Relaxed point defects in CdIn4P4Se (R3m)

Each is one defect in a periodic cell, named by the atoms that it adds and removes. Nearby atoms may have rearranged, and its site needn't be the most stable one. Unless it was free, the lattice is the bulk crystal's, which may come from another functional.

One interstitial In atom (Cd7In29P28Se7, charge +2, atomic moments summing to 0.6 μB), relaxed in r2SCAN+rVV10:
71
Lattice="-8.3561 -7.2366 0 2.089 -10.855 0 0 -2.4122 17.2062" pbc="T T T"
In -6.256 -6.021 1.526
P -6.292 -18.076 2.523
P -4.164 -14.434 2.508
P -6.28 -10.879 2.472
P -2.088 -10.854 2.467
P -4.14 -7.251 2.526
P -0.021 -7.196 2.479
P -2.041 -3.595 2.471
In -6.363 -15.59 3.448
In -0.077 -12.094 3.385
In -4.172 -11.956 3.384
In -6.261 -8.561 3.443
In -1.988 -8.496 3.385
In -4.044 -4.76 3.441
In 0.009 -4.816 3.37
P -4.165 -12.055 5.915
P 0.013 -12.044 5.912
P -2.085 -8.432 5.914
P 0.011 -4.813 5.904
P -6.265 -15.665 5.954
P -6.258 -8.439 5.954
P -4.159 -4.804 5.951
In -4.157 -16.876 6.737
In -6.256 -13.247 6.746
In -2.055 -6.025 6.742
In 0.005 -2.416 6.747
In -2.066 -13.243 6.758
In -4.154 -9.652 6.755
In 0 -9.64 6.753
P -4.155 -16.876 9.283
P -6.25 -13.263 9.286
P -2.071 -13.256 9.299
P -4.16 -9.642 9.297
P 0.007 -9.638 9.292
P -2.058 -6.018 9.283
P 0.019 -2.402 9.29
In -6.248 -18.079 10.075
In -4.153 -14.469 10.094
In -6.244 -10.859 10.087
In -2.067 -10.851 10.107
In -4.141 -7.226 10.079
In 0.027 -7.233 10.101
In -2.061 -3.612 10.095
P -6.257 -18.077 12.635
P -6.249 -10.865 12.646
P -4.143 -7.225 12.638
P -4.155 -14.468 12.658
P -2.068 -10.851 12.666
P 0.019 -7.234 12.662
P -2.068 -3.613 12.656
In -6.24 -8.441 13.323
In -6.237 -15.675 13.425
In -2.063 -15.677 13.424
In -4.149 -12.06 13.429
In 0.032 -12.063 13.423
In -2.061 -8.447 13.432
In 0.022 -4.825 13.428
Se -2.029 -15.653 16.049
Se -6.303 -15.648 16.049
Se -0.03 -12.021 16.049
Se -6.264 -8.428 15.987
Se -4.181 -12.109 16.054
Se -2.047 -8.424 16.058
Se 0 -4.858 16.052
Cd -4.168 -16.695 17.097
Cd 1.949 -13.342 17.105
Cd -4.032 -9.737 17.108
Cd -6.273 -13.254 17.18
Cd -2.076 -13.261 17.168
Cd 0.018 -9.645 17.188
Cd -2.083 -6.041 17.179

Se in place of one Cd atom (Cd6In28P28Se8, charge +2), loosely relaxed in r2SCAN+rVV10:
70
Lattice="-8.3561 -7.2366 0 2.089 -10.855 0 0 -2.4122 17.2062" pbc="T T T"
Cd -4.206 -14.427 0.007
Cd -2.191 -10.923 0.023
Cd -4.073 -7.252 0.007
Cd 0.012 -7.169 0.011
Cd -2.177 -3.612 0.033
Se 2.082 -10.834 0.075
P -6.27 -18.086 2.335
P -4.159 -14.468 2.497
P -6.286 -10.885 2.49
P -2.138 -10.841 2.509
P -4.155 -7.208 2.497
P -0.035 -7.227 2.5
P -2.091 -3.632 2.515
In -6.274 -15.554 3.326
In -0.114 -12.104 3.325
In -6.164 -8.5 3.302
In -4.199 -12.071 3.374
In -2.095 -8.442 3.374
In -4.177 -4.82 3.379
In -0.005 -4.826 3.373
P -6.292 -8.431 5.85
P -6.278 -15.706 5.866
P -4.19 -12.065 5.912
P 0.017 -12.039 5.865
P -2.105 -8.439 5.915
P -4.179 -4.816 5.918
P -0.01 -4.835 5.912
In -4.174 -16.888 6.714
In -6.271 -13.287 6.713
In -2.077 -13.254 6.713
In -4.195 -9.651 6.717
In -0.01 -9.644 6.735
In -2.094 -6.035 6.749
In 0.004 -2.421 6.707
P -4.186 -16.893 9.273
P -6.266 -13.283 9.27
P -2.072 -13.263 9.271
P -4.182 -9.656 9.28
P 0.008 -9.649 9.292
P -2.097 -6.035 9.307
P 0.004 -2.414 9.266
In -6.26 -18.107 10.102
In -4.159 -14.479 10.069
In -6.263 -10.871 10.078
In -2.077 -10.861 10.097
In -4.186 -7.253 10.096
In 0.01 -7.237 10.099
In -2.073 -3.62 10.095
P -4.167 -14.471 12.641
P -6.264 -18.092 12.683
P -6.261 -10.86 12.658
P -2.078 -10.851 12.68
P -4.182 -7.244 12.677
P 0.011 -7.229 12.676
P -2.086 -3.616 12.675
In -6.243 -15.675 13.442
In -2.085 -15.685 13.438
In -4.163 -12.071 13.439
In -6.266 -8.461 13.445
In -2.074 -8.44 13.445
In 0.013 -4.816 13.444
In 0.019 -12.071 13.468
Se -6.269 -15.671 16.063
Se -2.118 -15.691 16.058
Se -4.181 -12.037 16.061
Se -6.204 -8.443 16.124
Se -2.055 -8.397 16.064
Se -0.02 -4.884 16.114
Se -0.081 -12.054 16.156
Cd -6.215 -13.277 17.204

Se in place of one In atom (Cd7In27P28Se8, charge +1), relaxed in r2SCAN+rVV10:
70
Lattice="-8.3561 -7.2366 0 2.089 -10.855 0 0 -2.4122 17.2062" pbc="T T T"
Cd -2.102 -10.865 0.001
Cd 2.085 -10.847 -0.002
Cd -2.08 -3.62 0.014
P -6.27 -18.076 2.509
P -4.164 -14.478 2.481
P -2.092 -10.858 2.512
P -6.271 -10.839 2.487
P -4.177 -7.229 2.49
P -0.014 -7.24 2.488
P -2.079 -3.609 2.525
In -6.26 -15.656 3.269
In -4.189 -12.073 3.265
In 0.011 -12.054 3.32
In -6.258 -8.432 3.302
In -2.095 -8.448 3.308
In -4.161 -4.829 3.315
In 0.025 -4.838 3.29
P -6.275 -15.676 5.87
P -4.188 -12.067 5.869
P 0.017 -12.027 5.888
P -2.118 -8.459 5.877
P -6.287 -8.415 5.872
P -4.163 -4.808 5.886
P 0 -4.843 5.889
In -4.146 -16.868 6.736
Se -6.233 -13.28 6.718
In -2.062 -13.265 6.727
In -4.215 -9.623 6.736
In -2.104 -6.07 6.74
In 0.008 -2.399 6.731
In -0.028 -9.626 6.752
P -4.184 -16.892 9.288
P -6.265 -13.273 9.314
P -2.086 -13.257 9.281
P -4.18 -9.649 9.286
P -0.001 -9.649 9.297
P -2.099 -6.028 9.29
P -0.009 -2.412 9.285
In -6.265 -18.099 10.12
In -4.142 -14.492 10.111
In -2.087 -10.856 10.122
In -6.267 -10.833 10.111
In -4.178 -7.242 10.12
In -0.022 -7.248 10.118
In -2.088 -3.62 10.117
P -6.27 -18.096 12.678
P -4.18 -14.47 12.673
P -6.27 -10.862 12.669
P -2.088 -10.85 12.679
P -4.182 -7.236 12.677
P 0.006 -7.231 12.677
P -2.095 -3.616 12.676
In -6.258 -15.687 13.474
In -2.084 -15.683 13.483
In -4.17 -12.062 13.476
In 0.003 -12.066 13.486
In -6.263 -8.452 13.474
In -2.083 -8.44 13.476
In 0 -4.823 13.481
Se -6.27 -15.681 16.084
Se -2.082 -15.685 16.094
Se -4.181 -12.061 16.085
Se -0.014 -12.067 16.095
Se -6.271 -8.452 16.082
Se -2.089 -8.433 16.085
Se -0.006 -4.815 16.09
Cd -4.176 -16.894 17.178
Cd -6.273 -13.267 17.184
Cd -0.005 -9.651 17.186
Cd -4.174 -9.648 17.19

Se in place of one In atom (Cd7In27P28Se8, charge +2, atomic moments summing to 0.5 μB), relaxed in r2SCAN+rVV10:
70
Lattice="-8.3561 -7.2366 0 2.089 -10.855 0 0 -2.4122 17.2062" pbc="T T T"
Cd -2.119 -10.873 0.008
Cd 2.084 -10.829 0.01
Cd -2.072 -3.617 0.011
P -6.276 -18.069 2.531
P -4.155 -14.489 2.466
P -2.109 -10.871 2.531
P -6.272 -10.83 2.477
P -4.175 -7.229 2.474
P -0.021 -7.25 2.479
P -2.068 -3.615 2.534
In -6.258 -15.637 3.247
In -4.216 -12.093 3.236
In 0.004 -12.058 3.313
In -2.105 -8.453 3.295
In -6.254 -8.422 3.29
In 0.043 -4.851 3.258
In -4.151 -4.836 3.299
P -6.259 -15.626 5.886
P -4.244 -12.099 5.888
P 0.001 -12.034 5.882
P -2.127 -8.484 5.867
P -6.302 -8.401 5.861
P 0.029 -4.86 5.892
P -4.132 -4.809 5.873
Se -6.238 -13.279 6.725
In 0.007 -2.391 6.745
In -4.106 -16.862 6.754
In -2.058 -13.286 6.755
In -4.24 -9.615 6.752
In -0.034 -9.634 6.763
In -2.095 -6.102 6.757
P -4.183 -16.895 9.293
P -6.26 -13.267 9.255
P -2.08 -13.249 9.293
P -4.174 -9.646 9.29
P 0.005 -9.649 9.299
P -2.103 -6.022 9.294
P -0.017 -2.408 9.287
In -6.265 -18.097 10.135
In -4.124 -14.499 10.11
In -6.269 -10.809 10.104
In -2.082 -10.848 10.138
In -0.034 -7.252 10.112
In -4.177 -7.241 10.136
In -2.087 -3.618 10.137
P -6.272 -18.1 12.686
P -4.192 -14.463 12.665
P -6.273 -10.875 12.658
P -2.085 -10.843 12.687
P -4.183 -7.235 12.683
P 0.022 -7.218 12.667
P -2.099 -3.614 12.687
In -6.259 -15.691 13.481
In -2.093 -15.681 13.484
In -4.167 -12.057 13.478
In 0 -12.066 13.502
In -6.263 -8.459 13.469
In -2.073 -8.429 13.473
In -0.005 -4.817 13.496
Se -6.268 -15.68 16.087
Se -2.079 -15.684 16.095
Se -4.181 -12.059 16.084
Se -0.026 -12.076 16.111
Se -6.273 -8.462 16.076
Se -2.079 -8.421 16.081
Se -0.005 -4.798 16.102
Cd -4.17 -16.901 17.154
Cd -6.274 -13.263 17.166
Cd -0.004 -9.655 17.17
Cd -4.166 -9.643 17.169

P in place of one Cd atom (Cd6In28P29Se7, charge +3), loosely relaxed in r2SCAN+rVV10:
70
Lattice="-8.3561 -7.2366 0 2.089 -10.855 0 0 -2.4122 17.2062" pbc="T T T"
Cd -4.305 -14.393 0.047
Cd -2.126 -11.006 0.046
Cd -6.107 -10.807 0.032
Cd 0.014 -7.164 0.045
Cd -4.088 -7.274 0.058
Cd -2.17 -3.634 0.059
P -6.276 -18.087 2.131
P -4.166 -14.464 2.516
P -6.287 -10.887 2.503
P -2.137 -10.839 2.516
P -4.168 -7.201 2.525
P -0.045 -7.233 2.516
P -2.084 -3.63 2.528
In -6.278 -15.592 3.282
In -0.081 -12.084 3.279
In -6.2 -8.49 3.264
In -4.196 -12.067 3.38
In -2.105 -8.445 3.38
In -4.173 -4.81 3.382
In -0.006 -4.834 3.38
P -6.28 -15.719 5.835
P 0.035 -12.021 5.834
P -6.31 -8.421 5.824
P -4.189 -12.06 5.915
P -2.11 -8.437 5.919
P -4.176 -4.804 5.918
P -0.011 -4.837 5.918
In -4.172 -16.884 6.694
In -6.268 -13.3 6.69
In -2.059 -13.236 6.686
In -4.209 -9.642 6.699
In -0.01 -9.636 6.726
In -2.099 -6.035 6.748
In 0.001 -2.42 6.699
P -4.179 -16.89 9.261
P -6.267 -13.286 9.259
P -2.065 -13.251 9.257
P -4.18 -9.655 9.277
P 0.007 -9.629 9.296
P -2.108 -6.04 9.318
P 0.004 -2.411 9.269
In -4.152 -14.473 10.041
In -6.258 -18.094 10.073
In -6.259 -10.875 10.051
In -2.067 -10.857 10.089
In -4.199 -7.26 10.106
In 0.007 -7.216 10.11
In -2.078 -3.622 10.074
P -4.165 -14.474 12.622
P -6.265 -18.071 12.676
P -6.245 -10.878 12.658
P -2.05 -10.859 12.698
P -4.211 -7.274 12.714
P -0.005 -7.204 12.716
P -2.109 -3.637 12.68
In -6.247 -15.65 13.431
In -2.112 -15.708 13.443
In -4.137 -12.084 13.427
In 0.053 -12.096 13.421
In -6.313 -8.49 13.423
In 0.01 -4.778 13.431
In -2.082 -8.448 13.455
Se -2.153 -15.776 16.067
Se -6.322 -15.596 16.056
Se -4.065 -12.032 16.055
Se -2.08 -8.421 16.08
Se 0.225 -12.219 16.275
Se -6.526 -8.594 16.272
Se 0.012 -4.543 16.271
P -0.006 -2.414 17.166

P in place of one In atom (Cd7In27P29Se7, charge +2), relaxed in r2SCAN+rVV10:
70
Lattice="-8.3561 -7.2366 0 2.089 -10.855 0 0 -2.4122 17.2062" pbc="T T T"
Cd -6.275 -18.044 0.038
Cd -2.136 -10.892 0.04
Cd -2.058 -3.612 0.025
P -4.15 -14.489 2.47
P -6.274 -10.825 2.486
P -0.027 -7.255 2.49
P -4.173 -7.229 2.465
P -6.283 -18.036 2.566
P -2.135 -10.896 2.569
P -2.038 -3.621 2.557
In -6.255 -15.601 3.298
In -4.248 -12.111 3.294
In 0.005 -12.06 3.329
In -2.114 -8.467 3.302
In -6.259 -8.411 3.288
In 0.071 -4.87 3.303
In -4.139 -4.836 3.296
P 0.001 -12.043 5.898
P -2.144 -8.516 5.876
P -6.319 -8.366 5.863
P -4.085 -4.806 5.872
P -6.25 -15.389 5.982
P -4.444 -12.205 5.985
P 0.236 -4.981 5.986
P -6.256 -13.278 6.738
In 0.026 -2.426 6.75
In -4.099 -16.81 6.753
In -2.094 -13.28 6.759
In -4.286 -9.641 6.754
In -0.006 -9.612 6.76
In -2.04 -6.124 6.756
P -6.268 -13.265 8.996
P -4.186 -16.895 9.289
P -2.083 -13.244 9.295
P 0.01 -9.651 9.296
P -4.177 -9.649 9.289
P -2.103 -6.024 9.292
P -0.021 -2.415 9.288
In -6.265 -18.101 10.138
In -4.154 -14.482 10.05
In -6.272 -10.84 10.053
In -2.082 -10.844 10.139
In -4.181 -7.242 10.131
In -0.01 -7.238 10.057
In -2.093 -3.622 10.139
P -4.205 -14.454 12.618
P -6.275 -10.894 12.617
P 0.039 -7.207 12.622
P -6.272 -18.106 12.688
P -2.081 -10.839 12.688
P -4.184 -7.237 12.677
P -2.105 -3.616 12.689
In -6.261 -8.48 13.45
In -2.057 -8.415 13.449
In -6.256 -15.689 13.467
In -2.111 -15.677 13.467
In -4.168 -12.058 13.467
In -0.002 -12.069 13.513
In -0.005 -4.819 13.493
Se -6.269 -15.676 16.077
Se -2.078 -15.69 16.087
Se -4.178 -12.064 16.075
Se -0.043 -12.083 16.127
Se -6.274 -8.469 16.064
Se -2.066 -8.407 16.064
Se 0 -4.779 16.105
Cd -4.172 -16.904 17.151
Cd -6.275 -13.261 17.171
Cd -0.004 -9.653 17.174
Cd -4.155 -9.639 17.154

P in place of one In atom (Cd7In27P29Se7, charge +1, atomic moments summing to 0.5 μB), loosely relaxed in r2SCAN+rVV10:
70
Lattice="-8.3561 -7.2366 0 2.089 -10.855 0 0 -2.4122 17.2062" pbc="T T T"
Cd -2.127 -10.884 0.031
Cd 2.081 -10.817 0.032
Cd -2.064 -3.611 0.025
P -6.278 -18.044 2.55
P -4.163 -14.477 2.486
P -2.122 -10.878 2.55
P -6.276 -10.835 2.501
P -4.178 -7.225 2.48
P -0.021 -7.244 2.499
P -2.057 -3.613 2.544
In -6.26 -15.616 3.326
In -4.223 -12.092 3.325
In 0.006 -12.053 3.335
In -2.106 -8.456 3.314
In -6.262 -8.42 3.306
In 0.041 -4.852 3.334
In -4.153 -4.826 3.315
P 0.016 -12.023 5.901
P -2.129 -8.483 5.882
P -6.302 -8.39 5.877
P -4.139 -4.799 5.886
P -6.265 -15.467 5.964
P -4.352 -12.169 5.965
P 0.147 -4.94 5.961
In -4.147 -16.825 6.74
P -6.248 -13.276 6.717
In -2.086 -13.254 6.732
In -4.246 -9.654 6.731
In 0.004 -9.601 6.748
In -2.069 -6.08 6.731
In 0.015 -2.435 6.722
P -6.256 -13.282 9.064
P -4.183 -16.893 9.287
P -2.083 -13.254 9.284
P -4.179 -9.653 9.279
P 0.008 -9.651 9.295
P -2.095 -6.031 9.282
P -0.009 -2.424 9.276
In -6.261 -18.109 10.118
In -4.164 -14.477 10.064
In -6.265 -10.871 10.051
In -2.082 -10.852 10.121
In -4.175 -7.246 10.114
In 0.011 -7.233 10.061
In -2.089 -3.625 10.119
P -4.192 -14.465 12.637
P -6.271 -10.886 12.623
P 0.028 -7.221 12.634
P -6.271 -18.105 12.677
P -2.083 -10.846 12.679
P -4.181 -7.24 12.67
P -2.097 -3.62 12.679
In -6.256 -15.691 13.468
In -2.098 -15.682 13.472
In -4.169 -12.064 13.467
In 0 -12.071 13.497
In -6.26 -8.474 13.451
In -2.064 -8.426 13.456
In 0.003 -4.825 13.485
Se -6.272 -15.68 16.082
Se -2.082 -15.692 16.091
Se -4.183 -12.062 16.079
Se -0.035 -12.078 16.112
Se -6.273 -8.461 16.067
Se -2.075 -8.417 16.072
Se 0.002 -4.79 16.098
Cd -4.177 -16.902 17.176
Cd -6.275 -13.267 17.192
Cd -0.006 -9.656 17.191
Cd -4.163 -9.639 17.175

Cd in place of one Se atom (Cd8In28P28Se6, charge -2), loosely relaxed in r2SCAN+rVV10:
70
Lattice="-8.3561 -7.2366 0 2.089 -10.855 0 0 -2.4122 17.2062" pbc="T T T"
Cd -6.547 -11.642 0.048
Cd -3.981 -14.17 0.124
Cd -0.216 -6.398 0.211
P -6.23 -18.108 2.428
P -6.219 -10.907 2.503
P -2.044 -10.873 2.467
P -4.154 -7.311 2.45
P -2.008 -3.673 2.465
P -4.047 -14.509 2.618
P -0.02 -7.286 2.582
In -6.211 -15.695 3.252
In -4.125 -12.083 3.342
In 0.055 -12.1 3.257
In -6.243 -8.493 3.286
In -4.067 -4.907 3.314
In -2.083 -8.499 3.369
In 0.08 -4.874 3.385
P -6.261 -15.704 5.846
P 0.028 -12.084 5.839
P -4.145 -12.07 5.914
P -6.259 -8.468 5.866
P -2.109 -8.473 5.932
P -4.134 -4.862 5.885
P 0.013 -4.862 5.928
In -4.157 -16.905 6.667
In -6.23 -13.303 6.703
In -2.042 -13.299 6.689
In 0.012 -9.677 6.689
In -2.073 -6.062 6.745
In 0.019 -2.449 6.685
In -4.186 -9.675 6.758
P -4.194 -16.9 9.221
P 0 -2.473 9.231
P -6.272 -13.293 9.264
P -2.08 -13.275 9.252
P -4.2 -9.662 9.316
P -0.02 -9.672 9.252
P -2.121 -6.032 9.287
In -6.269 -18.156 10.019
In -4.167 -14.498 10.083
In -6.274 -10.894 10.134
In -2.096 -10.877 10.131
In -0.023 -7.252 10.083
In -4.207 -7.236 10.116
In -2.087 -3.621 10.13
P -6.268 -18.103 12.52
P -4.227 -14.496 12.615
P -0.062 -7.215 12.611
P -0.023 -14.436 12.694
P -6.285 -10.863 12.691
P -2.126 -10.868 12.704
P -4.221 -7.213 12.667
In -6.342 -15.69 13.529
In -2.131 -15.652 13.484
In -4.206 -12.125 13.518
In 0.045 -12.002 13.477
In -6.313 -8.435 13.482
In -2.116 -8.432 13.471
In -0.03 -4.833 13.504
Cd -6.26 -16.58 16.029
Se -1.869 -15.472 16.093
Se -4.387 -12.474 16.125
Se 0.131 -11.604 16.103
Se -2.464 -8.516 16.061
Se -6.215 -8.348 16.097
Se 0.128 -4.811 16.104
Cd 2.078 -13.192 17.091
Cd -4.447 -10.024 17.14
Cd -1.995 -6.071 17.128
Cd -1.965 -13.001 17.153

Cd in place of one Se atom (Cd8In28P28Se6, charge -1, atomic moments summing to 0.5 μB), loosely relaxed in r2SCAN+rVV10:
70
Lattice="-8.3561 -7.2366 0 2.089 -10.855 0 0 -2.4122 17.2062" pbc="T T T"
Cd -3.881 -14.377 0.052
Cd -6.7 -11.498 0.071
Cd -0.218 -6.499 0.29
P -6.273 -18.097 2.441
P -4.129 -14.492 2.547
P -6.284 -10.877 2.516
P -2.087 -10.854 2.458
P -4.198 -7.282 2.463
P -2.058 -3.653 2.469
P -0.073 -7.264 2.66
In -6.261 -15.696 3.273
In -4.174 -12.063 3.303
In 0.008 -12.08 3.263
In -6.284 -8.468 3.299
In -4.127 -4.875 3.309
In -2.147 -8.493 3.389
In 0.022 -4.84 3.423
P 0.012 -12.066 5.836
P -6.266 -15.701 5.858
P -4.17 -12.076 5.88
P -6.273 -8.462 5.871
P -2.131 -8.47 5.943
P -4.157 -4.847 5.877
P -0.012 -4.849 5.955
In -4.163 -16.905 6.676
In -6.25 -13.299 6.701
In -2.059 -13.279 6.675
In -0.002 -9.665 6.693
In 0.002 -2.431 6.691
In -4.203 -9.686 6.751
In -2.095 -6.061 6.754
P -4.163 -16.909 9.231
P -2.051 -13.277 9.235
P 0.023 -2.472 9.234
P -6.257 -13.305 9.263
P -4.182 -9.679 9.31
P -0.002 -9.678 9.259
P -2.091 -6.047 9.308
In -6.248 -18.154 10.005
In -4.134 -14.496 10.042
In -6.253 -10.907 10.121
In -2.077 -10.889 10.129
In -4.177 -7.258 10.116
In 0.012 -7.271 10.114
In -2.063 -3.627 10.115
P -6.217 -18.145 12.516
P -4.123 -14.492 12.576
P -6.235 -10.9 12.683
P -2.079 -10.892 12.705
P -4.146 -7.25 12.677
P 0.058 -7.284 12.664
P -2.039 -3.605 12.686
In -2.049 -15.679 13.443
In -6.251 -8.472 13.442
In -6.141 -15.756 13.474
In -4.157 -12.138 13.525
In 0.085 -12.029 13.482
In -2.036 -8.466 13.482
In 0.031 -4.88 13.48
Cd -6.294 -16.418 16.04
Se -1.944 -15.441 16.063
Se -4.432 -12.417 16.129
Se 0.111 -11.597 16.104
Se -2.404 -8.494 16.086
Se -6.258 -8.399 16.069
Se 0.041 -4.793 16.094
Cd 2.025 -13.183 17.123
Cd -2.018 -12.958 17.15
Cd -2.082 -6.03 17.14
Cd -4.407 -9.973 17.16

Cd in place of one P atom (Cd8In28P27Se7, charge +1), loosely relaxed in r2SCAN+rVV10:
70
Lattice="-8.3561 -7.2366 0 2.089 -10.855 0 0 -2.4122 17.2062" pbc="T T T"
Cd -4.19 -14.48 0.038
Cd -2.022 -10.91 0.008
Cd -2.118 -3.609 0.059
Cd -6.282 -18.065 2.425
P -6.29 -10.953 2.448
P -4.039 -7.115 2.437
P -4.31 -14.65 2.533
P -2.318 -10.86 2.501
P -0.13 -7.123 2.487
P -2.122 -3.384 2.551
In -6.03 -8.52 3.05
In -0.095 -4.705 3.338
In -4.306 -12.223 3.362
In -2.12 -8.452 3.357
In -4.17 -4.744 3.356
In -6.537 -15.487 3.537
In -0.272 -11.843 3.518
P -6.312 -8.415 5.692
P -4.214 -12.071 5.907
P -2.12 -8.425 5.908
P -4.2 -4.801 5.907
P -0.023 -4.799 5.889
P -6.325 -15.653 6.027
P -0.062 -12.036 6.016
In -4.186 -16.914 6.672
In -4.233 -9.631 6.657
In -2.099 -6.007 6.717
In 0.011 -2.384 6.674
In -2.142 -13.273 6.789
In -6.299 -13.22 6.778
In -0.064 -9.633 6.82
P -4.188 -16.905 9.247
P -4.188 -9.643 9.241
P 0.013 -2.405 9.248
P -6.274 -13.256 9.321
P -2.112 -13.271 9.334
P -2.083 -6.008 9.272
P -0.027 -9.647 9.354
In -6.268 -18.105 10.099
In -4.188 -14.507 10.105
In -2.111 -10.86 10.142
In -6.256 -10.842 10.105
In -4.164 -7.233 10.06
In -0.004 -7.229 10.107
In -2.073 -3.602 10.1
P -4.136 -7.231 12.622
P -6.257 -18.115 12.668
P -4.163 -14.491 12.671
P -6.247 -10.857 12.669
P -2.07 -10.867 12.722
P 0.02 -7.254 12.657
P -2.074 -3.614 12.679
In -6.241 -15.705 13.44
In -6.215 -8.435 13.396
In 0.022 -4.849 13.415
In -2.066 -15.696 13.465
In -4.162 -12.083 13.474
In 0.035 -12.081 13.539
In -2.062 -8.443 13.47
Se -6.24 -15.756 16.049
Se -6.044 -8.384 16.003
Se 0.032 -5.012 16.029
Se -2.097 -15.714 16.091
Se -4.117 -12.099 16.091
Se -1.976 -8.409 16.081
Se 0.165 -12.173 16.203
Cd -7.984 -9.839 16.851
Cd -4.017 -9.681 17.148
Cd -6.187 -13.368 17.159
Cd 0.056 -9.707 17.199

Cd in place of one P atom (Cd8In28P27Se7, charge +3), relaxed in r2SCAN+rVV10:
70
Lattice="-8.3561 -7.2366 0 2.089 -10.855 0 0 -2.4122 17.2062" pbc="T T T"
P -4.133 -14.485 2.452
P -6.305 -10.919 2.458
P -2.153 -10.837 2.476
P -4.107 -7.194 2.461
P -0.025 -7.205 2.471
P -2.085 -3.654 2.466
In -4.213 -12.09 3.338
In -6.26 -15.332 3.392
In -0.321 -12.232 3.395
In -5.905 -8.643 3.381
In -2.054 -8.447 3.368
In -4.168 -4.829 3.371
In -0.023 -4.812 3.388
Cd -6.249 -18.107 4.195
P -6.276 -15.678 5.932
P -4.189 -12.064 5.887
P 0.008 -12.042 5.929
P -6.292 -8.431 5.915
P -2.121 -8.424 5.906
P -0.007 -4.851 5.915
P -4.161 -4.806 5.905
In -4.127 -16.849 6.782
In -2.123 -13.274 6.777
In -6.259 -13.228 6.791
In -4.15 -9.682 6.775
In -0.054 -9.609 6.792
In -2.094 -6.03 6.775
In -0.004 -2.478 6.788
P -4.184 -16.883 9.31
P -6.271 -13.27 9.32
P -2.088 -13.26 9.307
P -4.198 -9.646 9.308
P -0.006 -9.649 9.318
P -2.095 -6.025 9.309
P -0.003 -2.411 9.316
In -6.265 -18.096 10.123
In -4.17 -14.474 10.12
In -6.272 -10.863 10.137
In -2.098 -10.851 10.116
In -4.174 -7.235 10.115
In -0.005 -7.239 10.119
In -2.085 -3.62 10.129
P -6.269 -18.097 12.685
P -4.173 -14.472 12.673
P -6.277 -10.85 12.696
P -2.109 -10.843 12.67
P 0.001 -7.251 12.672
P -4.167 -7.227 12.668
P -2.083 -3.606 12.691
In -6.253 -15.685 13.436
In -2.078 -15.675 13.443
In -4.18 -12.069 13.446
In -0.018 -12.045 13.441
In -6.241 -8.431 13.436
In 0.002 -4.853 13.441
In -2.084 -8.443 13.456
Se -6.27 -15.662 16.055
Se -2.098 -15.69 16.062
Se -4.159 -12.074 16.067
Se -0.087 -11.997 16.095
Se -6.166 -8.396 16.083
Se -2.085 -8.442 16.071
Se -0.01 -4.924 16.089
Cd 0.006 -2.408 16.499
Cd -4.206 -16.833 17.154
Cd -6.209 -13.273 17.159
Cd -2.114 -13.326 17.175
Cd -4.116 -9.701 17.162
Cd 0.021 -9.575 17.173
Cd -2.155 -6.057 17.168

Cd in place of one P atom (Cd8In28P27Se7, charge -1), loosely relaxed in r2SCAN+rVV10:
70
Lattice="-8.3561 -7.2366 0 2.089 -10.855 0 0 -2.4122 17.2062" pbc="T T T"
Cd -4.113 -14.54 0.043
Cd -0.011 -7.329 0.019
Cd -4.098 -7.241 0.003
Cd -6.248 -10.665 0.068
P -6.276 -18.077 2.472
P -4.154 -14.484 2.547
P -2.105 -10.856 2.495
P -0.013 -7.27 2.515
P -4.162 -7.231 2.504
P -2.083 -3.614 2.473
P -6.265 -10.819 2.556
In -6.255 -15.683 3.334
In -4.175 -12.069 3.332
In -0.002 -12.06 3.3
In -2.095 -8.457 3.344
In -6.264 -8.405 3.326
In 0.005 -4.851 3.267
In -4.14 -4.829 3.346
P 0.003 -4.883 5.822
P -6.269 -15.691 5.895
P -4.18 -12.073 5.897
P -0.018 -12.069 5.865
P -6.282 -8.43 5.875
P -2.117 -8.449 5.894
P -4.151 -4.829 5.906
In -0.005 -2.473 6.588
In -4.157 -16.883 6.719
In -6.262 -13.281 6.721
In -2.089 -13.281 6.742
In -4.203 -9.661 6.703
In -0.015 -9.656 6.694
In -2.061 -6.046 6.742
P -0.024 -2.576 9.109
P -0.025 -9.682 9.24
P -4.219 -16.945 9.262
P -6.275 -13.282 9.284
P -2.137 -13.314 9.309
P -4.219 -9.661 9.252
P -2.063 -6.072 9.302
In -6.322 -18.307 9.949
In -4.23 -14.553 10.138
In -6.286 -10.868 10.124
In -2.121 -10.87 10.069
In -4.18 -7.254 10.08
In -2.101 -3.648 10.105
In 0.04 -7.295 10.158
Cd -6.214 -18.122 12.593
P -2.35 -10.776 12.62
P -3.958 -7.133 12.627
P -4.279 -14.561 12.718
P -0.019 -14.317 12.666
P -6.311 -10.74 12.687
P 0.142 -7.181 12.734
In -2.071 -15.592 13.432
In -4.34 -12.127 13.431
In -0.234 -11.833 13.38
In -1.96 -8.391 13.441
In -0.042 -4.729 13.443
In -6.017 -8.262 13.47
In -6.293 -15.773 13.878
Se -0.035 -12.086 16.028
Se -2.089 -15.694 16.063
Se -4.149 -12.051 16.055
Se -6.187 -8.474 16.112
Se -2.03 -8.445 16.066
Se -0.005 -4.789 16.073
Se -6.246 -15.583 16.439
Cd -6.265 -20.456 17.16
Cd -2.092 -13.3 17.199
Cd -2.077 -6.034 17.17
